Relaxed structures from a DFT study of these cases:
- a Si dangling bond (backed by three Si) with added OH near the interface of HfO2 on Si(001)
- a Si dangling bond (backed by three Si) near the interface of HfO2 on Si(001)

They can include metastable forms and reference structures, such as a clean host or a free molecule. Learned potentials proposed many of the starting structures, and made any amorphous part.

A periodic cell (H4Hf39O91Si104), relaxed in HSE06:
238
Lattice="10.8885 0 0 0 10.8885 0 -0.3885 -0.5417 31.6355" pbc="T T T"
O 1.342 9.363 0.186
O 1.185 4.144 0.309
Si 7.64 8.396 0.408
Si 0.165 10.484 0.408
Si 5.374 10.723 0.453
Si 2.401 3.076 0.567
Si 5.836 4.973 0.742
Si 10.866 5.191 0.66
Si 2.397 8.231 0.716
Si 7.449 3.186 0.776
Si 1.229 1.32 1.695
Si 9.331 9.489 1.709
Si 6.538 1.345 1.874
Si 9.305 4.04 1.949
Si 3.975 4.113 1.941
Si 6.693 6.804 1.908
Si 3.932 9.517 1.898
Si 1.135 6.754 1.978
Si 8.02 -0.01 3.127
Si 2.55 0.028 3.188
Si 10.727 2.613 3.16
Si 5.282 8.135 3.241
Si 10.626 8.16 3.21
Si 5.215 2.669 3.298
Si 2.586 5.453 3.28
Si 8.049 5.486 3.307
Si 1.191 4.028 4.538
Si 1.154 9.534 4.523
Si 6.667 9.527 4.537
Si 3.87 1.329 4.639
Si 9.354 1.317 4.553
Si 6.625 4.077 4.579
Si 3.908 6.819 4.63
Si 9.38 6.819 4.665
Si 5.289 -0.029 5.922
Si 10.699 -0.027 5.927
Si 8.001 2.703 5.909
Si 10.757 5.413 5.932
Si 2.514 8.184 5.921
Si 2.522 2.71 5.961
Si 5.266 5.429 5.954
Si 7.985 8.182 5.953
Si 1.158 1.344 7.289
Si 6.636 1.346 7.288
Si 3.899 4.07 7.315
Si 9.362 4.066 7.266
Si 1.2 6.792 7.306
Si 6.628 6.808 7.289
Si 3.902 9.518 7.272
Si 9.349 9.52 7.317
Si 2.547 -0.003 8.618
Si 10.704 2.714 8.64
Si 8.008 5.442 8.61
Si 5.244 8.149 8.633
Si 7.985 -0.009 8.67
Si 5.273 2.703 8.656
Si 2.555 5.439 8.681
Si 10.708 8.146 8.659
Si 3.88 1.346 10.005
Si 9.354 1.37 10.009
Si 1.171 4.063 10.015
Si 6.653 4.099 9.974
Si 3.932 6.793 10.035
Si 9.348 6.772 10.012
Si 1.207 9.523 9.982
Si 6.585 9.509 10
Si -0.136 0.017 11.329
Si 8.011 2.767 11.341
Si 7.925 8.106 11.329
Si 5.22 -0.019 11.366
Si 2.536 2.713 11.38
Si 5.303 5.415 11.377
Si 10.713 5.419 11.386
Si 2.557 8.17 11.352
Si 9.323 9.517 12.546
Si 6.568 1.446 12.615
Si 3.924 4.064 12.727
Si 1.232 6.782 12.697
Si 1.186 1.367 12.774
Si 9.36 4.078 12.785
Si 6.628 6.748 12.795
Si 3.877 9.504 12.771
Si 7.978 0.065 13.792
Si 10.639 8.141 13.886
Si 2.536 0.007 14.148
Si 5.252 2.706 14.121
Si 2.634 5.455 14.1
Si 5.221 8.103 14.119
Si -0.127 2.761 14.168
Si 8 5.389 14.199
Si 6.681 9.606 15.134
Si 9.235 1.341 15.282
Si 1.068 9.442 15.288
Si 9.484 6.78 15.408
Si 1.309 4.134 15.527
Si 3.951 1.307 15.556
Si 6.585 4.036 15.577
Si 3.942 6.758 15.636
Si 8.107 8.348 16.411
Si 10.309 10.604 16.522
Si 2.012 7.744 16.58
Si 5.55 -0.019 16.739
Si 0.377 5.93 16.743
Si 7.666 2.304 16.755
Si 2.906 2.974 16.882
Si 5.152 5.203 17.096
O 9.167 9.496 17.176
O 6.624 1.121 17.287
O 6.984 7.652 17.31
O 4.03 4.028 17.535
H 8.361 2.844 17.949
O 10.618 0.388 17.994
O 2.282 8.615 17.986
O 5.038 9.887 17.961
O 2.345 2.326 18.273
O 0.018 5.481 18.25
H 1.538 9.142 18.326
O 5.767 5.726 18.52
Hf 6.016 7.96 19.051
Hf 9.229 10.227 19.297
O 7.749 8.944 19.416
Hf 0.987 1.412 19.461
O 4 7.791 19.632
Hf 3.656 9.893 19.648
O 1.626 10.328 19.6
O 10.556 2.836 19.762
O 8.584 6.128 19.848
O 8.062 0.867 19.875
O 4.299 0.998 19.937
O 5.959 2.969 20.041
Hf 10.117 4.85 19.966
Hf 3.941 3.119 20.229
O 10.134 8.741 20.282
O 2.491 4.524 20.505
Hf 6.831 4.927 20.46
O 5.476 9.68 20.59
O 8.503 3.759 20.655
O 10.459 0.379 20.768
Hf 6.217 0.841 20.766
O 6.549 7.095 20.769
O 2.081 1.959 21.064
O 4.822 5.019 21.068
Hf 3.341 6.568 21.154
Hf 8.41 7.833 21.18
Hf 9.185 1.987 21.378
O 0.348 5.25 21.546
Hf 0.846 9.556 21.486
O 1.514 7.621 21.582
O 2.943 10.02 21.605
O 7.61 9.853 21.886
O 7.293 1.889 22.181
O 4.054 2.833 22.252
Hf 1.657 3.778 22.293
O 9.142 6.319 22.421
O 4.419 7.616 22.358
O 6.903 4.904 22.509
O 5.233 0.411 22.636
O -0.233 2.792 22.551
Hf 3.191 0.813 22.723
Hf 5.695 9.061 22.744
O 10.161 8.703 22.829
O 3.039 5.392 22.946
Hf 0.16 6.739 23.004
Hf 5.02 4.494 23.235
O 1.071 -0.278 23.263
O 7.424 7.936 23.259
O 9.22 0.739 23.399
O 2.034 2.213 23.665
Hf 8.605 9.73 23.721
Hf 7.839 5.983 24.023
Hf 0.205 1.453 24.084
Hf 6.769 1.458 24.095
O 0.866 5.019 24.064
O 5.984 3.216 24.422
O 1.63 7.702 24.351
O 6.674 10.328 24.429
O 3.306 -0.298 24.481
O 5.74 5.958 24.525
O 9.936 6.627 24.844
O 4.985 8.555 24.761
Hf 2.619 5.966 24.952
O 3.669 4.217 25.099
O 8.553 4.393 25.222
Hf 1.662 9.554 25.267
O 0.251 2.831 25.54
O 5.118 1.302 25.588
O 8.866 9.583 25.706
O 0.736 0.378 25.789
O 7.982 1.484 25.766
Hf 10.519 4.776 25.772
O 7.659 7.011 25.854
Hf 4.793 10.239 25.886
Hf 5.685 7.223 26.108
Hf 4.388 2.965 26.406
O 1.418 5.631 26.548
O 3.663 6.804 26.494
Hf 9.419 7.745 26.573
O 0.352 8.69 26.735
O 3.064 9.465 26.782
Hf 7.806 3.26 26.854
O 5.943 4.147 26.914
O 6.234 9.165 27.053
Hf 8.025 -0.16 27.313
Hf 0.493 1.8 27.359
O 2.521 2.666 27.351
O 9.786 3.359 27.359
O 9.907 5.964 27.514
O 4.512 0.291 27.943
O 9.837 0.467 27.863
O 7.119 1.672 28.029
Hf 2.336 6.629 28.119
O 6.118 6.704 28.13
O 8.915 8.876 28.216
O 1.445 0.191 28.55
O 7.834 4.298 28.742
O 3.682 5.256 28.689
Hf -0.06 9.698 28.696
O 4.742 2.918 28.785
Hf 3.133 9.902 28.792
Hf 5.859 4.854 28.894
Hf 10.097 4.598 29.025
O 1.657 8.431 28.99
O 0.539 2.95 29.088
O 6.953 -0.472 29.184
Hf 2.512 3.591 29.167
O 1.211 5.333 29.187
Hf 6.375 8.458 29.181
Hf 5.651 1.133 29.278
O 4.401 8.447 29.272
O 7.49 7.371 30.522
O 10.226 10.229 30.524
O 4.464 -0.017 30.674
O 2.766 2.428 30.77
O 5.383 4.838 30.815
H 7.279 2.302 30.936
O 9.782 5.1 30.917
H 2.662 7.011 31.2
O 6.1 9.033 31.624
